Relaxed surfaces of Al2Ta6O11 (P-3m1)

Miller indices refer to the conventional cell with roughly a = 6.0 Å, c = 7.1 Å. A slab's termination, or an adsorbate's site, needn't be the most stable one. Unless it was free, the lattice is the bulk crystal's, which may come from another functional.

A (0001) slab (4 Al, 22 O and 12 Ta atoms), relaxed in r2SCAN:
38
Lattice="6.0188 0 0 -3.0094 5.2124 0 0 0 27.7979" pbc="T T F"
Al 0 3.475 7.872
O 0 1.775 7.987
O -1.472 4.325 7.987
O 1.472 4.325 7.987
O 3.009 1.737 8.212
Ta 1.392 0.803 9.211
Ta 4.627 0.803 9.211
Ta 3.009 3.605 9.211
O -1.462 2.631 10.339
O 1.462 2.631 10.339
O 0 5.163 10.339
Ta 0 1.581 11.515
Ta -1.64 4.422 11.515
Ta 1.64 4.422 11.515
O 1.579 0.911 12.661
O 4.44 0.911 12.661
O 3.009 3.39 12.661
O 0 3.475 12.737
Al 3.009 1.737 13.292
Al 0 3.475 14.506
O 3.009 1.737 15.061
O 0 1.823 15.137
O -1.431 4.301 15.137
O 1.431 4.301 15.137
Ta 1.369 0.791 16.283
Ta 4.649 0.791 16.283
Ta 3.009 3.631 16.283
O 3.009 0.049 17.459
O 1.548 2.581 17.459
O 4.471 2.581 17.459
Ta 0 1.607 18.587
Ta -1.618 4.409 18.587
Ta 1.618 4.409 18.587
O 0 3.475 19.586
O 1.537 0.887 19.811
O 4.482 0.887 19.811
O 3.009 3.438 19.811
Al 3.009 1.737 19.926
